Relaxed structures: Ia-3 Mg3P2(100) on P4mm BaTiO3(100)

1 cell of Mg3P2(100) on 9 of BaTiO3(100), with [010] along [010]; the film is strained by +1.2% and −0.3% in the plane and −0.4% along its normal. The learned potential PET-MAD placed the film on the substrate, for up to three pairs of terminations. DFT then relaxed up to 6 Å on each side of the interface, with the rest of the substrate held and the rest of the film rigid, and the same atoms of each slab alone.

The interface (Ba45Mg96O135P64Ti45), relaxed in r2SCAN+rVV10:
385
Lattice="11.9285 0 0 0 12.1137 0 0 0 60.48" pbc="T T F"
O 0.096 1.929 7.296
O 4.072 1.929 7.296
O 8.049 1.929 7.296
O 2.035 3.887 7.318
O 6.011 3.887 7.318
O 9.987 3.887 7.318
O 0.096 5.967 7.296
O 4.072 5.967 7.296
O 8.049 5.967 7.296
O 2.035 7.925 7.318
O 6.011 7.925 7.318
O 9.987 7.925 7.318
O 0.096 10.005 7.296
O 4.072 10.005 7.296
O 8.049 10.005 7.296
O 2.035 11.963 7.318
O 6.011 11.963 7.318
O 9.987 11.963 7.318
Ti 1.912 2.096 7.428
Ti 5.888 2.096 7.428
Ti 9.864 2.096 7.428
Ti 1.912 6.134 7.428
Ti 5.888 6.134 7.428
Ti 9.864 6.134 7.428
Ti 1.912 10.172 7.428
Ti 5.888 10.172 7.428
Ti 9.864 10.172 7.428
Ba 3.957 0.009 9.229
Ba 7.934 0.009 9.229
Ba 11.91 0.009 9.229
Ba 3.957 4.047 9.229
Ba 7.934 4.047 9.229
Ba 11.91 4.047 9.229
Ba 3.957 8.085 9.229
Ba 7.934 8.085 9.229
Ba 11.91 8.085 9.229
O 2.011 1.966 9.308
O 5.987 1.966 9.308
O 9.963 1.966 9.308
O 2.011 6.004 9.308
O 5.987 6.004 9.308
O 9.963 6.004 9.308
O 2.011 10.042 9.308
O 5.987 10.042 9.308
O 9.963 10.042 9.308
O 0.048 1.962 11.296
O 4.024 1.962 11.296
O 8.001 1.962 11.296
Ti 1.919 2.101 11.313
Ti 5.895 2.101 11.313
Ti 9.871 2.101 11.313
O 2.007 3.935 11.298
O 5.984 3.935 11.298
O 9.96 3.935 11.298
O 0.048 6 11.296
O 4.024 6 11.296
O 8.001 6 11.296
Ti 1.919 6.139 11.313
Ti 5.895 6.139 11.313
Ti 9.871 6.139 11.313
O 2.007 7.973 11.298
O 5.984 7.973 11.298
O 9.96 7.973 11.298
O 0.048 10.038 11.296
O 4.024 10.038 11.296
O 8.001 10.038 11.296
Ti 1.919 10.177 11.313
Ti 5.895 10.177 11.313
Ti 9.871 10.177 11.313
O 2.007 12.011 11.298
O 5.984 12.011 11.298
O 9.96 12.011 11.298
Ba 0 0.013 13.281
Ba 3.976 0.013 13.281
Ba 7.952 0.013 13.281
O 1.988 1.974 13.281
O 5.964 1.974 13.281
O 9.94 1.974 13.281
Ba 0 4.051 13.281
Ba 3.976 4.051 13.281
Ba 7.952 4.051 13.281
O 1.988 6.012 13.281
O 5.964 6.012 13.281
O 9.94 6.012 13.281
Ba 0 8.088 13.281
Ba 3.976 8.088 13.281
Ba 7.952 8.088 13.281
O 1.988 10.05 13.281
O 5.964 10.05 13.281
O 9.94 10.05 13.281
O 0 1.974 15.269
O 3.976 1.974 15.269
O 7.952 1.974 15.269
Ti 1.988 2.087 15.269
Ti 5.964 2.087 15.269
Ti 9.94 2.087 15.269
O 1.988 3.953 15.269
O 5.964 3.953 15.269
O 9.94 3.953 15.269
O 0 6.012 15.269
O 3.976 6.012 15.269
O 7.952 6.012 15.269
Ti 1.988 6.125 15.269
Ti 5.964 6.125 15.269
Ti 9.94 6.125 15.269
O 1.988 7.991 15.269
O 5.964 7.991 15.269
O 9.94 7.991 15.269
O 0 10.05 15.269
O 3.976 10.05 15.269
O 7.952 10.05 15.269
Ti 1.988 10.163 15.269
Ti 5.964 10.163 15.269
Ti 9.94 10.163 15.269
O 1.988 12.029 15.269
O 5.964 12.029 15.269
O 9.94 12.029 15.269
Ba 0 0.013 17.258
Ba 3.976 0.013 17.258
Ba 7.952 0.013 17.258
O 1.988 1.974 17.258
O 5.964 1.974 17.258
O 9.94 1.974 17.258
Ba 0 4.051 17.258
Ba 3.976 4.051 17.258
Ba 7.952 4.051 17.258
O 1.988 6.012 17.258
O 5.964 6.012 17.258
O 9.94 6.012 17.258
Ba 0 8.088 17.258
Ba 3.976 8.088 17.258
Ba 7.952 8.088 17.258
O 1.988 10.05 17.258
O 5.964 10.05 17.258
O 9.94 10.05 17.258
O 0 1.974 19.246
O 3.976 1.974 19.246
O 7.952 1.974 19.246
Ti 1.988 2.087 19.246
Ti 5.964 2.087 19.246
Ti 9.94 2.087 19.246
O 1.988 3.953 19.246
O 5.964 3.953 19.246
O 9.94 3.953 19.246
O 0 6.012 19.246
O 3.976 6.012 19.246
O 7.952 6.012 19.246
Ti 1.988 6.125 19.246
Ti 5.964 6.125 19.246
Ti 9.94 6.125 19.246
O 1.988 7.991 19.246
O 5.964 7.991 19.246
O 9.94 7.991 19.246
O 0 10.05 19.246
O 3.976 10.05 19.246
O 7.952 10.05 19.246
Ti 1.988 10.163 19.246
Ti 5.964 10.163 19.246
Ti 9.94 10.163 19.246
O 1.988 12.029 19.246
O 5.964 12.029 19.246
O 9.94 12.029 19.246
Ba 3.983 0.017 21.206
Ba 7.954 0.015 21.209
Ba 11.926 0.01 21.205
O 1.984 1.969 21.195
O 5.969 1.987 21.199
O 9.94 1.995 21.207
Ba 0.009 4.026 21.214
Ba 3.962 4.022 21.214
Ba 7.956 4 21.232
O 1.99 6.006 21.201
Ba 0.015 8.11 21.217
Ba 3.964 8.102 21.215
Ba 7.947 8.128 21.23
O 5.961 10.031 21.207
O 9.934 10.033 21.198
O 1.989 10.05 21.2
O 5.996 6.012 21.293
O 9.914 6.021 21.294
Ti 1.986 2.042 23.247
O 3.973 1.978 23.228
O 7.962 1.982 23.235
O 11.916 1.969 23.222
O 1.964 3.968 23.205
Ti 5.934 6.073 23.2
Ti 9.939 6.104 23.196
O 2.01 7.992 23.209
O 3.98 10.061 23.209
O 7.932 10.068 23.221
O 11.923 10.081 23.216
Ti 2.014 10.186 23.246
O 1.994 12.066 23.235
O 5.964 12.057 23.224
O 9.931 12.078 23.223
Ti 5.966 2.05 23.288
Ti 9.971 2.034 23.285
O 5.979 3.991 23.296
O 9.954 3.992 23.301
O 4.013 6.003 23.256
O 11.909 6.014 23.261
Ti 1.969 6.099 23.269
O 5.966 7.951 23.298
O 9.932 7.97 23.291
Ti 5.957 10.198 23.273
Ti 9.96 10.194 23.274
O 7.971 5.999 23.383
O 5.989 1.91 25.113
O 1.958 1.985 25.102
Ba 0.039 4.02 25.129
Ba 3.894 3.963 25.113
Ba 8.01 3.959 25.136
O 1.995 6.005 25.123
Ba 3.947 8.112 25.115
Ba 0.068 8.171 25.105
Ba 7.906 8.164 25.116
O 2.014 10.047 25.093
O 5.944 10.067 25.146
O 9.906 10.102 25.1
Ba 7.961 0.012 25.178
O 9.953 1.957 25.161
Ba 3.93 0.04 25.279
Ba 0.063 12.112 25.277
O 5.888 6.014 25.427
O 10.028 6.019 25.444
Mg 5.945 5.481 27.224
Mg 9.956 6.614 27.222
P 4.869 3.508 28.216
P 11.028 8.593 28.212
P 1.983 12.11 28.447
P 7.947 6.056 28.573
Mg 3.764 1.581 29.467
Mg 0.201 10.524 29.463
Mg 3.472 4.66 29.85
Mg 0.495 7.445 29.85
Mg 9.454 4.596 29.978
Mg 6.437 7.514 29.977
Mg 6.447 4.24 30.073
Mg 9.446 7.869 30.068
Mg 0.787 1.276 30.253
Mg 3.177 10.831 30.254
P 4.943 0.102 31.23
P 10.949 12.005 31.227
P 8.222 3.045 31.328
P 2.204 3.069 31.276
P 4.956 6.059 31.316
P 10.935 6.051 31.316
P 1.759 9.039 31.277
P 7.672 9.062 31.328
Mg 6.524 1.611 32.523
Mg 9.369 10.497 32.522
Mg 0.528 4.406 32.574
Mg 3.435 7.703 32.575
Mg 3.354 1.258 32.825
Mg 9.734 1.526 32.77
Mg 6.16 10.581 32.771
Mg 0.609 10.851 32.824
Mg 9.253 4.736 32.933
Mg 6.641 7.371 32.932
Mg 3.695 4.464 32.988
Mg 0.267 7.646 32.987
P 1.98 6.055 34.013
P 7.947 12.11 34.01
P 4.967 2.742 34.291
P 10.927 3.309 34.293
P 4.967 8.798 34.293
P 10.925 9.368 34.29
P 7.948 6.054 34.576
P 1.981 12.11 34.572
Mg 0.236 1.564 35.642
Mg 6.203 4.48 35.647
Mg 9.688 7.628 35.643
Mg 3.729 10.544 35.644
Mg 6.598 1.266 35.724
Mg 0.624 4.783 35.724
Mg 3.337 7.323 35.724
Mg 9.296 10.844 35.726
Mg 3.417 1.639 36.04
Mg 9.383 4.412 36.045
Mg 6.516 7.697 36.043
Mg 0.544 10.466 36.042
P 1.701 3.025 37.272
P 7.665 3.023 37.274
P 4.967 6.056 37.275
P 10.929 6.054 37.275
P 2.263 9.083 37.273
P 8.228 9.083 37.274
P 4.963 12.111 37.275
P 10.927 12.111 37.273
Mg 9.383 1.64 38.507
Mg 3.417 4.412 38.501
Mg 0.549 7.697 38.504
Mg 6.509 10.47 38.505
Mg 0.634 1.265 38.822
Mg 6.594 4.779 38.824
Mg 9.302 7.325 38.823
Mg 3.327 10.842 38.823
Mg 6.197 1.564 38.907
Mg 0.242 4.479 38.903
Mg 3.727 7.628 38.905
Mg 9.689 10.543 38.904
P 1.983 6.054 39.973
P 7.944 12.112 39.976
P 10.931 2.741 40.256
P 4.961 3.311 40.253
P 10.931 8.799 40.254
P 4.963 9.366 40.256
P 7.946 6.053 40.535
P 1.983 12.111 40.539
Mg 3.724 1.571 41.606
Mg 9.693 4.487 41.608
Mg 6.2 7.62 41.605
Mg 0.239 10.537 41.61
Mg 9.301 1.266 41.687
Mg 3.332 4.787 41.689
Mg 0.634 7.323 41.687
Mg 6.588 10.839 41.687
Mg 0.551 1.64 42.006
Mg 6.508 4.409 42.005
Mg 9.381 7.696 42.003
Mg 3.418 10.469 42.008
P 10.931 -0.001 43.238
P 2.264 3.026 43.238
P 8.227 3.026 43.236
P 4.963 6.054 43.236
P 10.927 6.054 43.238
P 1.701 9.08 43.237
P 7.665 9.081 43.235
P 4.965 12.111 43.238
Mg 6.513 1.64 44.467
Mg 0.544 4.413 44.468
Mg 3.419 7.697 44.47
Mg 9.381 10.469 44.464
Mg 3.338 1.269 44.786
Mg 9.291 4.785 44.787
Mg 6.598 7.322 44.785
Mg 0.63 10.836 44.787
Mg 9.691 1.571 44.868
Mg 3.725 4.487 44.868
Mg 0.233 7.621 44.87
Mg 6.206 10.536 44.866
P 1.98 6.055 45.939
P 7.947 12.11 45.936
P 4.967 2.742 46.217
P 10.927 3.309 46.219
P 4.967 8.798 46.219
P 10.925 9.368 46.217
P 7.948 6.054 46.502
P 1.981 12.11 46.498
Mg 0.273 1.585 47.508
Mg 3.688 10.521 47.507
Mg 6.63 1.296 47.593
Mg 9.264 10.814 47.598
Mg 6.162 4.505 47.745
Mg 0.595 4.786 47.669
Mg 3.368 7.322 47.667
Mg 9.727 7.605 47.743
Mg 3.445 1.625 47.94
Mg 0.515 10.484 47.945
Mg 9.335 4.455 47.952
Mg 6.556 7.655 47.955
P 10.916 0.02 49.227
P 1.747 2.958 49.174
P 7.654 2.953 49.218
P 10.917 5.95 49.205
P 4.972 6.157 49.206
P 2.219 9.148 49.175
P 8.238 9.152 49.223
P 4.975 12.091 49.222
Mg 9.751 2.155 50.189
Mg 3.195 4.73 50.185
Mg 0.764 7.379 50.179
Mg 6.138 9.967 50.189
Mg 6.583 1.277 50.649
Mg 0.599 1.343 50.659
Mg 3.357 10.778 50.652
Mg 9.3 10.836 50.652
Mg 0.198 4.641 51.023
Mg 3.761 7.481 51.014
P 1.98 6.061 51.884
P 11.235 2.69 52.231
P 4.643 9.434 52.23
P 7.933 12.106 52.4
Mg 9.573 1.477 53.254
Mg 6.368 10.549 53.261
